Relaxed structures from a DFT study of a vacancy of O in HfSiO4 (I41/amd)

They can include metastable forms and reference structures, such as a clean host or a free molecule. Learned potentials proposed many of the starting structures, and made any amorphous part.

A periodic cell (Hf30O119Si30, charge -3, net moment 1 μB), relaxed in HSE06:
179
Lattice="9.8718 3.2906 8.9562 3.2906 -9.8718 -8.9562 -3.2906 9.8718 -8.9562" pbc="T T T"
O 0.011 0.408 -16.696
Si 0.004 1.646 -15.668
O 1.206 -1.664 -15.244
O 1.202 1.648 -14.566
Hf 3.284 1.642 -14.187
O 3.289 -0.436 -13.752
O 0.006 3.729 -13.101
Si 3.284 -1.659 -12.688
Hf 0 1.646 -12.685
O 2.071 -4.933 -12.268
O 2.082 1.646 -12.264
O 4.508 1.642 -12.273
O 2.073 -1.645 -11.608
O 4.5 -1.645 -11.612
Si 3.284 -4.936 -11.191
Si 3.298 1.644 -11.194
Hf 0.017 4.946 -11.195
O -0.003 0.441 -10.781
O 6.576 0.428 -10.778
O 0 2.86 -10.782
O 6.596 2.851 -10.783
O 3.238 -6.09 -10.06
O 3.293 -3.7 -10.135
O 3.296 0.429 -10.123
O 3.299 2.858 -10.123
Hf 3.345 -8.228 -9.771
Hf 3.279 -1.648 -9.701
Si 6.58 1.643 -9.702
Si -0.003 1.651 -9.694
Hf 3.324 4.936 -9.712
O 1.202 -1.644 -9.284
O 5.368 -1.647 -9.285
O -1.206 4.934 -9.29
O 1.221 4.929 -9.297
O 5.361 4.942 -9.266
O 5.366 -4.923 -8.613
O 1.219 1.645 -8.642
O 7.775 1.621 -8.609
O 5.361 1.65 -8.634
O -1.22 8.212 -8.612
Hf 3.285 -4.948 -8.206
Si 6.581 -1.649 -8.21
Hf 3.279 1.648 -8.198
Si 0.011 4.937 -8.216
Si 6.589 4.941 -8.219
O 3.282 -2.859 -7.804
O 3.293 -0.443 -7.796
O 3.294 3.735 -7.798
O 3.277 6.158 -7.803
O 3.304 -6.987 -7.74
O 6.598 -2.862 -7.139
O 6.571 -0.439 -7.131
O 0.003 3.724 -7.148
O 6.591 3.728 -7.135
O 0.009 6.151 -7.147
O 6.608 6.152 -7.134
Hf 6.581 -4.95 -6.717
Si 3.29 -1.655 -6.718
Hf 6.55 1.647 -6.702
Si 3.294 4.949 -6.722
Hf -0.012 8.222 -6.713
Hf -0.009 1.647 -6.639
O 2.079 -4.918 -6.286
O 4.511 -4.914 -6.282
O 2.083 1.645 -6.346
O 4.478 1.645 -6.323
O 8.645 1.632 -6.285
O 2.074 8.224 -6.301
O 4.501 8.203 -6.294
O 4.514 -1.69 -5.661
O 4.519 4.981 -5.665
O 2.076 -1.663 -5.649
O 8.657 -1.644 -5.641
O 8.66 4.935 -5.627
O 2.083 4.953 -5.649
Si 3.295 -4.924 -5.215
Hf 6.573 -1.642 -5.223
Si 3.251 1.645 -5.215
Si 9.862 1.64 -5.218
Hf 0.005 4.872 -5.221
Hf 6.58 4.932 -5.228
Si 3.286 8.217 -5.223
O 6.598 -6.149 -4.798
O 6.605 -3.725 -4.806
O -0.006 0.439 -4.834
O 6.557 0.436 -4.811
O -0.002 2.855 -4.833
O 6.559 2.854 -4.813
O -0.009 7.01 -4.812
O 6.59 7.017 -4.806
O 9.889 -3.719 -4.154
O 3.378 0.368 -4.238
O 3.379 2.922 -4.238
O 3.286 9.434 -4.15
O 3.297 -3.722 -4.13
O 9.876 0.427 -4.144
O 9.879 2.858 -4.149
O 3.285 7.014 -4.138
Si 6.624 -4.934 -3.723
Hf 3.284 -1.615 -3.719
Hf 9.88 -1.647 -3.731
Si 6.539 1.646 -3.709
Hf 3.288 4.905 -3.723
Si 6.585 8.235 -3.735
Si 0.418 1.646 -3.609
O 1.196 -1.671 -3.319
O 5.375 -1.66 -3.317
O 7.797 -1.644 -3.316
O 7.793 4.938 -3.314
O 1.199 4.961 -3.321
O 5.373 4.953 -3.318
O 5.396 -4.937 -2.659
O 7.838 -4.934 -2.653
O 7.822 1.646 -2.706
O 5.371 8.226 -2.658
O 7.798 8.224 -2.658
O 5.39 1.645 -2.6
Hf 2.653 1.645 -2.429
Hf 10.023 -4.938 -2.262
Si 6.583 -1.648 -2.241
Hf 9.847 1.647 -2.234
Si 6.579 4.941 -2.239
Hf 3.288 8.216 -2.241
O 3.192 -0.448 -1.857
O 3.196 3.738 -1.858
O 3.306 -2.868 -1.801
O 9.889 -2.856 -1.825
O 9.868 -0.438 -1.819
O 3.306 6.16 -1.801
O 6.579 -2.862 -1.169
O 6.601 -0.45 -1.155
O 6.596 3.741 -1.156
O 6.574 6.157 -1.168
O 6.583 10.279 -1.175
Si 3.266 -1.622 -0.757
Hf 6.506 1.646 -0.788
Si 3.271 4.912 -0.758
Si 9.871 -1.649 -0.742
Hf 6.585 8.228 -0.746
O 11.07 -4.938 -0.354
O 8.649 1.644 -0.356
O 2.08 1.643 -0.296
O 4.502 8.236 -0.33
O 4.627 1.639 -0.114
O 8.656 -1.666 0.33
O 4.49 -1.607 0.319
O 11.071 -1.622 0.347
O 4.492 4.897 0.321
O 8.652 4.952 0.323
Hf 6.573 -1.634 0.741
Si 9.845 1.646 0.736
Hf 6.587 4.92 0.744
Si 3.307 1.639 0.75
Hf 6.567 11.53 0.754
O 6.643 0.408 1.193
O 6.639 2.874 1.189
O 6.57 7.014 1.16
O 6.577 9.434 1.161
O 9.849 0.436 1.814
O 9.853 2.861 1.806
O 3.247 0.43 1.855
O 3.249 2.852 1.852
Hf 9.869 -1.631 2.248
Si 6.593 1.642 2.232
Si 6.578 8.224 2.237
O 7.774 4.955 2.634
O 5.364 4.933 2.663
O 5.369 1.644 3.304
O 7.786 1.639 3.335
O 7.788 8.229 3.312
Hf 9.869 1.712 3.737
Si 6.591 4.938 3.73
O 9.862 -0.43 4.144
O 6.603 3.722 4.799
Hf 6.588 1.646 5.218
O 8.65 1.639 5.651
O 8.777 4.936 6.264
Si 9.865 1.644 6.725
O 9.818 2.798 7.855

A periodic cell (Hf30O119Si30, charge -2), relaxed in HSE06:
179
Lattice="9.8718 3.2906 8.9562 3.2906 -9.8718 -8.9562 -3.2906 9.8718 -8.9562" pbc="T T T"
O 0.005 0.431 -16.752
Si 0.009 1.642 -15.673
O 1.219 -1.65 -15.256
O 1.214 1.639 -14.588
Hf 3.312 1.645 -14.183
O 3.3 -0.446 -13.773
O 0.002 3.725 -13.106
Si 3.293 -1.651 -12.686
Hf 0.016 1.643 -12.687
O 2.086 -4.939 -12.27
O 4.527 1.53 -12.301
O 2.097 1.654 -12.262
O 2.071 -1.644 -11.619
O 4.481 -1.643 -11.586
Si 3.298 -4.934 -11.194
Si 3.335 1.623 -11.208
Hf 0.001 4.939 -11.196
O 0.01 0.433 -10.78
O 0 2.856 -10.783
O 6.582 0.434 -10.722
O 6.585 2.979 -10.571
O 3.31 -6.145 -10.116
O 3.286 -3.724 -10.114
O 3.29 0.431 -10.105
O 3.341 2.847 -10.134
Hf 3.276 -8.231 -9.71
Hf 3.3 -1.644 -9.698
Si 0.007 1.645 -9.704
Si 6.585 1.673 -9.685
Hf 3.307 4.939 -9.706
O 1.217 -1.648 -9.296
O -1.21 4.932 -9.289
O 1.212 4.928 -9.292
O 5.353 4.995 -9.258
O 5.35 -1.64 -9.236
O 5.369 -4.915 -8.627
O 5.372 1.614 -8.587
O 7.795 1.612 -8.585
O 1.219 1.659 -8.63
O -1.218 8.233 -8.637
Hf 3.284 -4.937 -8.204
Si 6.581 -1.643 -8.192
Hf 3.304 1.648 -8.206
Si 0.002 4.933 -8.213
Si 6.584 4.949 -8.216
O 3.312 -7.013 -7.786
O 3.277 -2.856 -7.784
O 3.273 -0.428 -7.779
O 3.29 3.724 -7.788
O 3.272 6.138 -7.812
O 6.582 -2.859 -7.115
O 6.577 -0.441 -7.101
O 0 3.723 -7.134
O 6.582 3.728 -7.14
O -0.003 6.144 -7.138
O 6.59 6.144 -7.113
Hf 6.588 -4.938 -6.718
Si 3.281 -1.642 -6.709
Hf -0.006 1.641 -6.717
Hf 6.583 1.644 -6.715
Si 3.289 4.949 -6.72
Hf 0.04 8.228 -6.721
O 2.076 -4.939 -6.302
O 4.502 -4.93 -6.299
O 8.665 1.645 -6.286
O 2.076 1.663 -6.298
O 4.5 1.661 -6.289
O 2.076 8.22 -6.322
O 4.503 8.218 -6.321
O 2.075 -1.641 -5.626
O 4.495 -1.641 -5.634
O 8.659 -1.638 -5.641
O 8.668 4.931 -5.639
O 2.077 4.958 -5.644
O 4.503 4.962 -5.646
Si 3.285 -4.933 -5.227
Hf 6.58 -1.646 -5.216
Si 9.885 1.639 -5.221
Si 3.285 1.682 -5.215
Hf 0.001 4.94 -5.224
Hf 6.585 4.942 -5.231
Si 3.29 8.546 -5.16
O 6.578 -6.15 -4.806
O 6.578 -3.727 -4.807
O 0 0.434 -4.807
O 6.579 0.437 -4.798
O 0 2.858 -4.812
O 6.584 2.863 -4.807
O -0.003 7.007 -4.803
O 6.59 7.007 -4.796
O 9.871 -3.7 -4.194
O 3.291 7.147 -4.175
O 3.286 -3.72 -4.148
O 9.876 0.429 -4.142
O 3.287 0.457 -4.148
O 3.288 2.898 -4.147
O 9.881 2.854 -4.144
Hf 3.29 10.902 -3.893
Hf 3.294 5.053 -3.754
Si 6.578 -4.939 -3.731
Hf 9.871 -1.67 -3.727
Hf 3.274 -1.631 -3.73
Si 0 1.647 -3.733
Si 6.582 1.653 -3.729
Si 6.583 8.222 -3.726
O 1.192 -1.637 -3.307
O 5.36 -1.646 -3.316
O 7.783 -1.647 -3.318
O 5.375 4.949 -3.322
O 7.802 4.932 -3.314
O 1.215 4.95 -3.32
O 5.36 -4.943 -2.661
O 1.215 1.644 -2.662
O 5.369 1.654 -2.656
O 7.797 1.652 -2.656
O 7.806 8.229 -2.66
O 7.777 -4.918 -2.646
O 5.394 8.228 -2.627
Hf 9.871 -5.005 -2.277
Si 6.573 -1.647 -2.234
Hf 9.875 1.634 -2.239
Hf 3.288 1.672 -2.247
Si 6.585 4.938 -2.24
Hf 3.292 8.261 -2.225
O 3.283 -2.852 -1.829
O 9.872 -2.865 -1.848
O 3.286 -0.427 -1.834
O 9.872 -0.44 -1.82
O 3.288 3.718 -1.813
O 3.294 6.129 -1.85
O 6.565 -2.86 -1.165
O 6.58 -0.428 -1.174
O 6.579 3.723 -1.167
O 6.59 6.144 -1.158
O 6.583 10.299 -1.149
Si 9.873 -1.669 -0.757
Si 3.284 -1.637 -0.753
Si 3.289 4.937 -0.755
Hf 6.579 1.639 -0.74
Hf 6.574 8.222 -0.738
O 11.107 -4.875 -0.301
O 2.07 1.638 -0.341
O 4.493 1.646 -0.333
O 8.669 1.648 -0.333
O 4.522 8.231 -0.279
O 8.659 -1.661 0.317
O 11.084 -1.662 0.322
O 4.499 -1.642 0.316
O 4.501 4.944 0.328
O 8.665 4.932 0.328
Si 3.277 1.646 0.74
Si 9.882 1.645 0.743
Hf 6.58 -1.653 0.79
Hf 6.581 4.916 0.76
Hf 6.579 11.51 0.751
O 6.582 0.433 1.125
O 6.581 2.838 1.146
O 6.593 7.005 1.173
O 6.597 9.434 1.172
O 3.268 0.435 1.813
O 9.895 0.431 1.813
O 3.259 2.866 1.806
O 9.904 2.865 1.808
Hf 9.83 -1.65 2.238
Si 6.581 1.615 2.24
Si 6.585 8.22 2.246
O 5.374 4.913 2.65
O 7.79 4.913 2.65
O 5.318 1.682 3.241
O 7.844 1.682 3.242
O 7.799 8.231 3.318
Hf 9.85 1.645 3.732
Si 6.582 4.892 3.755
O 9.864 -0.446 4.141
O 6.581 3.737 4.86
O 8.635 1.528 5.611
O 8.675 4.959 6.309
Si 9.827 1.62 6.705
O 9.821 2.846 7.775

A periodic cell (Hf30O119Si30, charge -1, net moment 1 μB), relaxed in HSE06:
179
Lattice="9.8718 3.2906 8.9562 3.2906 -9.8718 -8.9562 -3.2906 9.8718 -8.9562" pbc="T T T"
O -0.003 0.423 -16.719
Si -0.003 1.644 -15.656
O 1.205 -1.655 -15.25
O 1.201 1.645 -14.572
Hf 3.287 1.643 -14.184
O 3.288 -0.438 -13.757
O 0.003 3.728 -13.099
Si 3.279 -1.655 -12.686
Hf -0.003 1.646 -12.679
O 2.077 -4.941 -12.267
O 2.081 1.646 -12.269
O 4.508 1.645 -12.275
O 4.495 -1.654 -11.609
O 2.066 -1.649 -11.608
Si 3.291 -4.941 -11.195
Si 3.296 1.645 -11.199
Hf 0.011 4.945 -11.193
O -0.007 0.441 -10.781
O 6.583 0.43 -10.782
O -0.001 2.862 -10.78
O 6.599 2.857 -10.785
O 3.316 -6.144 -10.108
O 3.287 -3.726 -10.121
O 3.295 0.432 -10.123
O 3.299 2.857 -10.123
Hf 3.29 -8.228 -9.67
Hf 3.277 -1.648 -9.707
Si 6.588 1.645 -9.706
Si -0.003 1.651 -9.697
Hf 3.309 4.94 -9.711
O 5.368 -1.652 -9.29
O 1.201 -1.642 -9.286
O -1.207 4.94 -9.29
O 1.216 4.936 -9.293
O 5.372 4.937 -9.291
O 5.369 -4.937 -8.621
O 1.216 1.646 -8.635
O 5.375 1.647 -8.635
O 7.798 1.645 -8.627
O -1.215 8.226 -8.62
Hf 3.295 -4.939 -8.207
Si 6.58 -1.651 -8.213
Hf 3.288 1.647 -8.221
Si 0.006 4.938 -8.212
Si 6.578 4.938 -8.213
O 3.288 -7.007 -7.763
O 3.289 -2.86 -7.804
O 3.292 -0.439 -7.801
O 3.296 3.731 -7.8
O 3.289 6.155 -7.806
O 6.589 -2.862 -7.138
O 6.582 -0.437 -7.136
O 0.002 3.725 -7.136
O 6.586 3.725 -7.135
O 6.59 6.149 -7.134
O 0.004 6.151 -7.14
Hf 6.586 -4.946 -6.716
Si 3.29 -1.651 -6.724
Hf 0.003 1.646 -6.677
Hf 6.576 1.645 -6.711
Si 3.292 4.947 -6.726
Hf -0.005 8.227 -6.715
O 2.081 -4.928 -6.296
O 4.507 -4.926 -6.296
O 2.089 1.646 -6.339
O 4.502 1.645 -6.327
O 8.653 1.638 -6.295
O 2.076 8.225 -6.306
O 4.502 8.215 -6.298
O 4.507 -1.664 -5.652
O 4.506 4.957 -5.652
O 2.08 -1.665 -5.649
O 8.661 -1.648 -5.64
O 8.654 4.935 -5.627
O 2.081 4.957 -5.65
Si 3.287 1.646 -5.253
Si 3.294 -4.933 -5.221
Hf 6.58 -1.64 -5.226
Si 9.863 1.642 -5.218
Hf 0.004 4.906 -5.223
Hf 6.577 4.931 -5.223
Si 3.287 8.225 -5.227
O 6.594 -6.146 -4.804
O 6.593 -3.722 -4.808
O 0.043 0.439 -4.803
O 6.549 0.436 -4.81
O 0.044 2.853 -4.803
O 6.547 2.854 -4.81
O -0.007 7.008 -4.809
O 6.584 7.017 -4.807
O 3.297 0.406 -4.212
O 3.298 2.886 -4.213
O 3.297 -3.725 -4.14
O 9.898 -3.725 -4.143
O 9.865 0.43 -4.143
O 9.864 2.856 -4.144
O 3.285 7.017 -4.144
O 3.285 9.435 -4.148
Si 6.61 -4.933 -3.728
Hf 3.291 -1.643 -3.74
Hf 9.876 -1.645 -3.73
Si 6.511 1.645 -3.711
Hf 3.29 4.935 -3.742
Si 6.583 8.233 -3.733
Si 0.289 1.646 -3.649
O 1.21 -1.649 -3.321
O 5.367 -1.643 -3.317
O 7.793 -1.646 -3.32
O 1.208 4.938 -3.322
O 5.362 4.937 -3.315
O 7.786 4.939 -3.316
O 5.39 -4.934 -2.655
O 7.827 -4.934 -2.658
O 7.768 1.646 -2.676
O 5.37 8.228 -2.656
O 7.796 8.233 -2.655
O 5.318 1.645 -2.627
Hf 2.903 1.646 -2.382
Hf 9.952 -4.938 -2.258
Si 6.581 -1.644 -2.242
Hf 9.836 1.647 -2.234
Si 6.575 4.938 -2.238
Hf 3.287 8.218 -2.238
O 3.207 -0.41 -1.852
O 3.209 3.701 -1.851
O 9.887 -2.861 -1.825
O 3.299 -2.84 -1.822
O 9.867 -0.438 -1.823
O 3.298 6.131 -1.822
O 6.581 -2.858 -1.17
O 6.59 -0.442 -1.159
O 6.585 3.735 -1.157
O 6.576 6.155 -1.166
O 6.582 10.303 -1.162
Si 3.275 -1.612 -0.758
Hf 6.517 1.647 -0.768
Si 3.277 4.902 -0.758
Si 9.875 -1.65 -0.745
Hf 6.583 8.226 -0.748
O 11.074 -4.937 -0.343
O 2.075 1.644 -0.322
O 8.648 1.648 -0.347
O 4.501 8.226 -0.335
O 4.579 1.643 -0.185
O 8.663 -1.657 0.331
O 4.495 -1.605 0.314
O 11.087 -1.646 0.331
O 4.496 4.897 0.318
O 8.658 4.947 0.331
Hf 6.579 -1.633 0.738
Si 9.85 1.649 0.74
Hf 6.587 4.925 0.744
Si 3.3 1.643 0.751
Hf 6.583 11.517 0.753
O 6.622 0.421 1.18
O 6.621 2.87 1.18
O 6.578 7.014 1.159
O 6.581 9.436 1.162
O 3.25 0.433 1.845
O 9.859 0.436 1.817
O 3.251 2.854 1.844
O 9.858 2.86 1.821
Hf 9.87 -1.638 2.243
Si 6.591 1.645 2.235
Si 6.582 8.223 2.238
O 5.376 4.937 2.661
O 7.798 4.948 2.65
O 5.37 1.647 3.308
O 7.791 1.645 3.331
O 7.793 8.225 3.316
Hf 9.872 1.677 3.734
Si 6.599 4.938 3.732
O 9.871 -0.429 4.146
O 6.61 3.727 4.811
Hf 6.587 1.643 5.219
O 8.661 1.646 5.649
O 8.804 4.936 6.305
Si 9.875 1.646 6.72
O 9.898 2.851 7.806

A periodic cell (Hf30O119Si30, charge +1, net moment 1 μB), relaxed in HSE06:
179
Lattice="9.8718 3.2906 8.9562 3.2906 -9.8718 -8.9562 -3.2906 9.8718 -8.9562" pbc="T T T"
O -0.01 0.432 -16.756
Si -0.007 1.643 -15.677
O 1.203 -1.644 -15.263
O 1.205 1.643 -14.599
Hf 3.272 1.639 -14.183
O 3.292 -0.434 -13.765
O -0.005 3.723 -13.1
Si 3.305 -1.642 -12.686
Hf -0.006 1.646 -12.686
O 2.085 -4.929 -12.273
O 2.082 1.646 -12.279
O 4.511 1.641 -12.276
O 2.097 -1.65 -11.604
O 4.54 -1.605 -11.627
Si 3.296 -4.931 -11.195
Si 3.292 1.643 -11.199
Hf -0.004 4.933 -11.198
O 6.579 0.412 -10.905
O 0.001 0.435 -10.782
O -0.002 2.856 -10.78
O 6.579 2.85 -10.795
O 3.291 -6.143 -10.118
O 3.309 -3.716 -10.121
O 3.285 0.43 -10.124
O 3.294 2.854 -10.12
Si 6.578 1.599 -9.754
Hf 3.293 -8.225 -9.704
Hf 3.273 -1.641 -9.695
Si 0 1.645 -9.702
Hf 3.287 4.933 -9.705
O 5.374 -1.659 -9.269
O 1.207 -1.641 -9.285
O -1.21 4.933 -9.286
O 1.212 4.937 -9.288
O 5.37 4.944 -9.289
O 5.37 1.594 -8.67
O 7.785 1.594 -8.67
O 5.372 -4.96 -8.617
O 1.212 1.643 -8.625
O -1.218 8.223 -8.628
Hf 3.293 -4.939 -8.209
Si 6.58 -1.658 -8.179
Hf 3.291 1.644 -8.218
Si 0.003 4.936 -8.209
Si 6.58 4.935 -8.209
O 3.287 -7.017 -7.797
O 3.289 -2.858 -7.795
O 3.29 -0.437 -7.799
O 3.296 3.728 -7.792
O 3.29 6.156 -7.795
O 6.581 -2.872 -7.118
O 6.579 -0.442 -7.121
O 0.008 3.727 -7.129
O 6.574 3.714 -7.145
O -0.001 6.148 -7.132
O 6.582 6.145 -7.129
Hf 6.58 -4.947 -6.705
Si 3.293 -1.647 -6.717
Hf 0.005 1.648 -6.717
Hf 6.579 1.639 -6.733
Si 3.292 4.944 -6.719
Hf -0.021 8.223 -6.72
O 2.08 -4.938 -6.301
O 4.503 -4.941 -6.298
O 2.081 1.642 -6.305
O 4.504 1.645 -6.318
O 8.653 1.65 -6.317
O 2.068 8.232 -6.302
O 4.508 8.231 -6.301
O 2.08 -1.645 -5.641
O 4.503 -1.649 -5.639
O 8.661 -1.642 -5.64
O 8.655 4.935 -5.64
O 2.087 4.961 -5.631
O 4.496 4.961 -5.631
Si 3.288 8.228 -5.253
Si 3.29 -4.938 -5.222
Hf 6.582 -1.647 -5.213
Si 3.296 1.642 -5.233
Si 9.861 1.652 -5.233
Hf -0.002 4.938 -5.224
Hf 6.583 4.935 -5.223
O 6.592 -6.154 -4.805
O 6.581 -3.729 -4.802
O -0.011 0.434 -4.809
O 6.581 0.436 -4.813
O 0.006 2.86 -4.808
O 6.574 2.859 -4.816
O 0.009 7.017 -4.805
O 6.568 7.016 -4.804
O 3.297 0.435 -4.151
O 9.867 0.443 -4.152
O 3.296 2.859 -4.158
O 9.869 2.861 -4.152
O 3.284 -3.727 -4.145
O 9.874 -3.704 -4.138
O 3.289 7.113 -4.094
Si 6.583 -4.94 -3.727
Hf 3.29 -1.649 -3.733
Hf 9.875 -1.626 -3.732
Si -0.001 1.647 -3.731
Si 6.58 1.648 -3.737
Hf 3.291 4.913 -3.737
Si 6.562 8.23 -3.73
O 1.203 -1.644 -3.325
O 5.369 -1.647 -3.318
O 7.795 -1.642 -3.317
O 1.221 4.942 -3.314
O 5.361 4.939 -3.312
O 7.786 4.936 -3.315
O 5.37 -4.942 -2.652
O 7.798 -4.94 -2.652
O 1.211 1.643 -2.655
O 5.37 1.647 -2.656
O 7.791 1.651 -2.657
O 5.327 8.268 -2.671
O 7.77 8.221 -2.646
Hf 9.873 -4.901 -2.217
Si 6.582 -1.645 -2.244
Hf 3.291 1.629 -2.242
Hf 9.871 1.653 -2.245
Si 6.576 4.938 -2.236
Hf 3.289 8.149 -2.134
O 3.284 -2.862 -1.827
O 9.874 -2.842 -1.819
O 3.287 -0.442 -1.827
O 9.875 -0.423 -1.824
O 3.291 3.705 -1.831
O 3.291 6.113 -1.805
O 6.583 -2.856 -1.166
O 6.58 -0.435 -1.166
O 6.58 3.728 -1.154
O 6.564 6.154 -1.163
O 6.581 10.303 -1.17
Hf 6.58 1.648 -0.753
Si 3.285 -1.652 -0.748
Si 9.873 -1.63 -0.743
Si 3.293 4.893 -0.732
Hf 6.595 8.231 -0.739
O 11.08 -4.931 -0.334
O 2.08 1.641 -0.329
O 4.504 1.638 -0.331
O 8.656 1.647 -0.333
O 4.496 8.213 -0.313
O 4.497 -1.65 0.329
O 8.661 -1.64 0.333
O 11.086 -1.636 0.332
O 4.504 4.913 0.339
O 8.66 4.937 0.332
Hf 6.578 -1.646 0.718
Si 3.292 1.637 0.746
Si 9.864 1.647 0.746
Hf 6.584 4.935 0.749
Hf 6.573 11.517 0.734
O 6.58 0.423 1.157
O 6.581 2.85 1.185
O 6.584 7.016 1.163
O 6.581 9.437 1.155
O 3.29 0.427 1.825
O 9.868 0.435 1.825
O 3.303 2.844 1.832
O 9.857 2.855 1.829
Hf 9.887 -1.645 2.238
Si 6.579 1.622 2.24
Si 6.582 8.23 2.239
O 5.371 4.947 2.659
O 7.796 4.95 2.657
O 5.384 1.599 3.346
O 7.774 1.6 3.346
O 7.794 8.234 3.317
Hf 9.884 1.646 3.729
Si 6.584 4.979 3.725
O 9.866 -0.433 4.146
O 6.582 3.759 4.808
Hf 6.579 1.776 5.209
O 8.647 1.642 5.634
O 8.656 4.939 6.301
Si 9.866 1.645 6.711
O 9.863 2.856 7.788

A periodic cell (Hf30O119Si30, charge +2), relaxed in HSE06:
179
Lattice="9.8718 3.2906 8.9562 3.2906 -9.8718 -8.9562 -3.2906 9.8718 -8.9562" pbc="T T T"
O -0.002 0.479 -16.738
Si -0.004 1.691 -15.648
O 1.2 -1.63 -15.255
O 1.212 1.663 -14.587
Hf 3.296 1.649 -14.175
O 3.287 -0.44 -13.769
O -0.019 3.734 -13.11
Si 3.281 -1.645 -12.686
Hf 0.002 1.654 -12.691
O 2.079 -4.969 -12.301
O 2.08 1.651 -12.27
O 4.504 1.653 -12.277
O 2.073 -1.635 -11.607
O 4.496 -1.647 -11.616
Si 3.277 -4.917 -11.199
Si 3.295 1.653 -11.199
Hf 0.017 4.954 -11.214
O 0.003 0.442 -10.793
O 6.553 0.422 -10.779
O -0.015 2.875 -10.802
O 6.622 2.856 -10.781
O 3.283 -6.095 -10.082
O 3.271 -3.696 -10.137
O 3.306 0.445 -10.116
O 3.305 2.86 -10.117
Hf 3.292 -1.628 -9.704
Si 6.619 1.637 -9.711
Si 0 1.661 -9.741
Hf 3.287 4.933 -9.704
Hf 3.29 -8.132 -9.649
O 5.376 -1.652 -9.296
O 1.212 -1.589 -9.265
O 1.203 4.944 -9.302
O 5.366 4.921 -9.283
O -1.228 4.951 -9.303
O 7.874 1.595 -8.679
O 1.21 1.672 -8.656
O -1.291 8.186 -8.679
O 5.374 -4.927 -8.62
O 5.416 1.659 -8.615
Hf 3.29 -4.894 -8.207
Si 6.587 -1.65 -8.219
Hf 3.32 1.646 -8.225
Si 6.572 4.912 -8.201
Si -0.009 4.976 -8.234
Hf 9.87 1.752 -8.108
O 3.287 -6.981 -7.777
O 3.29 -2.836 -7.802
O 3.301 -0.418 -7.797
O 3.275 3.711 -7.79
O 3.277 6.135 -7.798
O -0.011 3.758 -7.157
O 6.592 -2.857 -7.137
O 6.581 -0.431 -7.15
O 6.589 3.698 -7.127
O 6.565 6.12 -7.119
O -0.003 6.168 -7.14
Hf 0.007 1.722 -6.849
Hf 6.584 -4.937 -6.712
Si 3.295 -1.629 -6.72
Hf 6.56 1.628 -6.702
Si 3.279 4.926 -6.716
Hf 0.015 8.236 -6.71
O 2.071 -4.925 -6.309
O 4.502 -4.923 -6.304
O 2.036 1.602 -6.299
O 4.478 1.637 -6.301
O 8.667 1.656 -6.297
O 2.076 8.211 -6.302
O 4.501 8.207 -6.31
O 2.072 -1.645 -5.652
O 8.672 -1.583 -5.699
O 4.503 -1.634 -5.641
O 2.059 4.924 -5.644
O 4.489 4.925 -5.637
O 8.653 4.948 -5.631
Si 3.286 -4.93 -5.234
Hf 6.588 -1.65 -5.243
Si 3.259 1.635 -5.225
Si 9.87 1.652 -5.199
Hf 6.569 4.912 -5.218
Hf -0.008 4.951 -5.234
Si 3.294 8.209 -5.228
O -0.007 2.706 -4.885
O 6.589 -6.145 -4.813
O 6.597 -3.724 -4.818
O 6.581 0.426 -4.819
O 6.578 2.838 -4.805
O -0.011 7.008 -4.808
O 6.578 6.984 -4.777
O 3.288 -3.722 -4.151
O 9.888 -3.715 -4.176
O 3.275 2.85 -4.152
O 3.295 9.421 -4.15
O -0.003 0.155 -4.102
O 3.241 0.431 -4.138
O 9.879 0.436 -4.141
O 9.868 2.865 -4.139
O 3.296 7.002 -4.145
Hf 9.864 -1.643 -3.757
Si 6.589 -4.934 -3.738
Hf 3.308 -1.651 -3.733
Si 6.584 1.626 -3.727
Hf 3.284 4.924 -3.729
Si 6.578 8.21 -3.725
Si -0.002 1.733 -3.62
O 1.241 -1.799 -3.287
O 7.798 -1.653 -3.338
O 5.377 -1.645 -3.325
O 1.193 4.908 -3.327
O 5.363 4.895 -3.314
O 7.791 4.897 -3.311
O 5.376 -4.939 -2.663
O 7.799 -4.934 -2.659
O 5.37 1.623 -2.654
O 7.795 1.625 -2.649
O 1.218 1.802 -2.576
O 5.388 8.254 -2.618
O 7.768 8.261 -2.619
Si 6.589 -1.659 -2.251
Si 6.577 4.854 -2.251
Hf 9.855 -4.925 -2.224
Hf 9.872 1.65 -2.226
Hf 3.307 1.655 -2.224
Hf 3.271 8.223 -2.245
O 3.32 -2.858 -1.824
O 9.853 -2.85 -1.837
O 3.249 -0.429 -1.828
O 9.878 -0.426 -1.822
O 3.303 3.726 -1.816
O 3.294 6.145 -1.826
O 6.578 -2.866 -1.168
O 6.589 -0.454 -1.165
O 6.577 6.071 -1.161
O 6.575 3.678 -1.147
Si 3.255 -1.643 -0.755
Si 9.864 -1.644 -0.754
Hf 6.578 8.025 -0.766
Hf 6.583 1.607 -0.74
Si 3.293 4.938 -0.742
O 11.083 -4.941 -0.303
O 2.076 1.649 -0.303
O 4.504 1.632 -0.327
O 8.662 1.685 -0.308
O 4.517 8.214 -0.339
O 8.654 -1.658 0.329
O 11.073 -1.655 0.33
O 4.458 -1.626 0.338
O 4.51 4.936 0.336
O 8.661 4.951 0.302
Hf 6.569 -1.665 0.737
Si 3.297 1.644 0.757
Si 9.874 1.691 0.764
Hf 6.568 4.872 0.771
O 6.582 9.459 0.996
O 6.596 7.005 1.15
O 6.582 0.41 1.163
O 6.583 2.829 1.172
O 3.278 0.428 1.828
O 9.874 0.433 1.8
O 3.309 2.855 1.833
O 9.871 2.875 1.911
Hf 9.865 -1.697 2.21
Si 6.585 1.615 2.246
Si 6.586 8.282 2.168
O 5.402 4.914 2.652
O 7.838 4.877 2.656
O 5.379 1.629 3.325
O 7.808 1.622 3.313
O 7.797 8.279 3.254
Hf 9.878 1.482 3.663
Si 6.615 4.923 3.733
O 9.867 -0.494 4.104
O 6.635 3.724 4.826
Hf 6.574 1.626 5.228
O 8.637 1.486 5.678
Si 9.874 2.347 6.215
O 8.65 5.096 6.381
O 9.874 2.869 7.723
